Relaxed structures: Pbcm PbO(100) on P-3m1 CaMg2Sb2(10-11)

3 cells of PbO(100) on 2 of CaMg2Sb2(10-11), with [001] along [1-210]; the film is strained by +3.6% and −1.5% in the plane and +0.3% along its normal. The learned potential PET-MAD placed the film on the substrate, for up to three pairs of terminations. DFT then relaxed up to 6 Å on each side of the interface, with the rest of the substrate held and the rest of the film rigid, and the same atoms of each slab alone.

The interface (14 Ca, 28 Mg, 48 O, 48 Pb and 28 Sb atoms), relaxed in r2SCAN+rVV10:
166
Lattice="4.6518 0 0 0 17.0939 0 0 0 60.48" pbc="T T F"
Mg 4.651 2.035 7.231
Mg 2.325 10.582 7.231
Sb 2.325 3.494 7.596
Sb 4.651 12.041 7.596
Ca 4.65 5.756 8.072
Ca 2.325 14.303 8.072
Sb 2.325 7.971 8.166
Sb 4.65 16.518 8.166
Mg 2.325 0.816 9.038
Mg 4.651 9.363 9.038
Mg 2.328 3.855 10.435
Mg 0.002 12.402 10.435
Sb 0 5.334 11.21
Sb 2.325 13.881 11.21
Ca 2.326 7.624 11.474
Ca 0 16.171 11.474
Sb 2.326 1.319 11.823
Sb 0 9.866 11.823
Mg 0 2.77 12.57
Mg 2.326 11.317 12.57
Mg 0 5.781 14.006
Mg 2.326 14.328 14.006
Sb 2.326 7.232 14.753
Sb 0 15.779 14.753
Ca 2.326 0.952 15.064
Ca 0 9.498 15.064
Sb 0 3.218 15.376
Sb 2.326 11.765 15.376
Mg 2.326 4.669 16.123
Mg 0 13.216 16.123
Mg 2.326 7.68 17.559
Mg 0 16.227 17.559
Sb 2.326 0.584 18.306
Sb 0 9.131 18.306
Ca 0 2.85 18.617
Ca 2.326 11.397 18.617
Sb 2.326 5.117 18.928
Sb 0 13.664 18.928
Mg 0 6.568 19.676
Mg 2.326 15.115 19.676
Mg 2.326 1.032 21.112
Mg 0 9.579 21.112
Sb 0 2.482 21.859
Sb 2.326 11.029 21.859
Ca 2.326 4.749 22.17
Ca 0 13.296 22.17
Sb 0 7.016 22.482
Sb 2.326 15.563 22.482
Mg 2.326 8.467 23.229
Mg 0 17.014 23.229
Mg 0 2.93 24.665
Mg 2.326 11.477 24.665
Sb 2.326 4.373 25.381
Sb 0 12.94 25.416
Ca 0.001 6.612 25.721
Ca 2.327 15.184 25.768
Sb 0.001 0.367 26.049
Sb 2.327 8.912 25.986
Mg 0.002 10.368 26.746
Mg 2.326 1.857 26.811
Mg 2.329 4.845 28.183
Mg 0.004 13.43 28.219
Sb 0.002 6.299 28.971
Ca 2.328 8.463 29.055
Ca 0.003 0.048 29.189
Sb 2.329 14.824 29.158
Sb 2.334 2.297 29.642
Sb 0.005 10.703 29.566
Mg 2.331 12.171 30.061
Mg 0.007 3.879 30.384
Pb 2.346 4.719 32.4
O 0.006 4.088 32.453
Pb 0.034 8.04 32.529
Pb 0.092 1.798 32.74
Pb 0.042 13.546 32.794
Pb 2.375 16.185 32.77
Pb 2.363 10.687 32.868
O 2.362 8.457 33.157
O 2.311 2.609 33.347
O 0.034 10.145 33.416
O 2.365 14.001 33.399
O 0.036 15.728 33.377
O 2.36 5.441 34.558
O 0.034 7.078 34.613
O 2.352 16.888 34.939
O 0.024 1.5 34.959
Pb 0.03 4.899 34.993
O 2.364 11.194 35.028
O 0.039 12.894 34.954
Pb 2.359 7.601 35.229
Pb 2.37 1.985 35.476
Pb 2.366 13.402 35.535
Pb 0.042 16.388 35.52
Pb 0.038 10.715 35.559
Pb 0.042 1.81 38.641
Pb 2.368 4.471 38.639
Pb 0.042 7.508 38.641
Pb 2.368 10.169 38.639
Pb 0.042 13.206 38.641
Pb 2.368 15.867 38.639
O 2.367 2.288 39.231
O 0.042 3.993 39.234
O 2.367 7.986 39.231
O 0.042 9.691 39.234
O 2.367 13.684 39.231
O 0.042 15.389 39.234
O 0.041 1.145 40.777
O 2.367 5.137 40.778
O 0.041 6.843 40.777
O 2.367 10.835 40.778
O 0.041 12.541 40.777
O 2.367 16.533 40.778
Pb 2.368 1.626 41.368
Pb 0.043 4.658 41.372
Pb 2.368 7.324 41.368
Pb 0.043 10.356 41.372
Pb 2.368 13.021 41.368
Pb 0.043 16.054 41.372
Pb 0.042 1.81 44.572
Pb 2.368 4.471 44.569
Pb 0.042 7.508 44.572
Pb 2.368 10.169 44.569
Pb 0.042 13.206 44.572
Pb 2.368 15.867 44.569
O 2.367 2.288 45.161
O 0.042 3.993 45.164
O 2.367 7.986 45.161
O 0.042 9.691 45.164
O 2.367 13.684 45.161
O 0.042 15.389 45.164
O 0.041 1.145 46.707
O 2.367 5.137 46.709
O 0.041 6.843 46.707
O 2.367 10.835 46.709
O 0.041 12.541 46.707
O 2.367 16.533 46.709
Pb 2.368 1.626 47.298
Pb 0.043 4.658 47.302
Pb 2.368 7.324 47.298
Pb 0.043 10.356 47.302
Pb 2.368 13.021 47.298
Pb 0.043 16.054 47.302
Pb 0.049 1.758 50.526
Pb 2.373 4.429 50.522
Pb 0.049 7.455 50.526
Pb 2.373 10.127 50.522
Pb 0.049 13.153 50.526
Pb 2.373 15.825 50.522
O 2.373 2.242 51.111
O 0.046 3.944 51.111
O 2.373 7.94 51.111
O 0.046 9.642 51.111
O 2.373 13.638 51.111
O 0.046 15.34 51.111
O 0.047 1.1 52.656
O 2.374 5.087 52.656
O 0.047 6.798 52.656
O 2.374 10.785 52.656
O 0.047 12.495 52.656
O 2.374 16.483 52.656
Pb 2.373 1.578 53.241
Pb 0.046 4.604 53.241
Pb 2.373 7.276 53.241
Pb 0.046 10.302 53.241
Pb 2.373 12.974 53.241
Pb 0.046 16 53.241

The strained slab of Pbcm PbO(100) alone (48 O and 48 Pb atoms), relaxed in r2SCAN+rVV10:
96
Lattice="4.6518 0 0 0 17.0939 0 0 0 33.6" pbc="T T F"
Pb 0.051 1.386 6.531
Pb 2.377 4.048 6.53
Pb 0.051 7.085 6.533
Pb 2.376 9.746 6.531
Pb 0.05 12.782 6.535
Pb 2.376 15.443 6.53
O 2.377 1.863 7.124
O 0.051 3.572 7.126
O 2.377 7.561 7.125
O 0.051 9.271 7.128
O 2.376 13.259 7.126
O 0.05 14.968 7.127
O 2.377 4.715 8.648
O 2.377 10.413 8.649
O 2.376 16.111 8.648
O 0.051 0.724 8.652
O 0.051 6.422 8.653
O 0.051 12.12 8.655
Pb 2.376 1.206 9.248
Pb 0.051 4.238 9.244
Pb 2.376 6.903 9.249
Pb 0.05 9.937 9.246
Pb 0.05 15.635 9.245
Pb 2.376 12.601 9.251
Pb 0.046 1.685 12.479
Pb 2.372 4.346 12.476
Pb 0.046 7.383 12.479
Pb 2.372 10.044 12.476
Pb 0.046 13.081 12.479
Pb 2.372 15.742 12.476
O 2.37 2.163 13.069
O 0.046 3.868 13.072
O 2.37 7.861 13.069
O 0.046 9.566 13.072
O 2.37 13.559 13.069
O 0.046 15.264 13.072
O 0.045 1.02 14.615
O 2.371 5.012 14.616
O 0.045 6.718 14.615
O 2.371 10.71 14.616
O 0.045 12.416 14.615
O 2.371 16.408 14.616
Pb 2.372 1.5 15.205
Pb 0.046 4.532 15.21
Pb 2.372 7.198 15.205
Pb 0.046 10.23 15.21
Pb 2.372 12.896 15.205
Pb 0.046 15.928 15.21
Pb 0.046 1.685 18.409
Pb 2.372 4.346 18.407
Pb 0.046 7.383 18.409
Pb 2.372 10.044 18.407
Pb 0.046 13.081 18.409
Pb 2.372 15.742 18.407
O 2.37 2.163 18.999
O 0.046 3.868 19.002
O 2.37 7.861 18.999
O 0.046 9.566 19.002
O 2.37 13.559 18.999
O 0.046 15.264 19.002
O 0.045 1.02 20.545
O 2.371 5.012 20.547
O 0.045 6.718 20.545
O 2.371 10.71 20.547
O 0.045 12.416 20.545
O 2.371 16.408 20.547
Pb 2.372 1.5 21.136
Pb 0.046 4.532 21.14
Pb 2.372 7.198 21.136
Pb 0.046 10.23 21.14
Pb 2.372 12.896 21.136
Pb 0.046 15.928 21.14
Pb 0.053 1.632 24.364
Pb 2.377 4.304 24.36
Pb 0.053 7.33 24.364
Pb 2.377 10.002 24.36
Pb 0.053 13.028 24.364
Pb 2.377 15.7 24.36
O 2.377 2.117 24.949
O 0.05 3.819 24.949
O 2.377 7.815 24.949
O 0.05 9.517 24.949
O 2.377 13.513 24.949
O 0.05 15.215 24.949
O 0.05 0.975 26.494
O 2.377 4.962 26.494
O 0.05 6.673 26.494
O 2.377 10.66 26.494
O 0.05 12.37 26.494
O 2.377 16.358 26.494
Pb 2.376 1.453 27.079
Pb 0.05 4.479 27.079
Pb 2.376 7.151 27.079
Pb 0.05 10.177 27.079
Pb 2.376 12.849 27.079
Pb 0.05 15.875 27.079
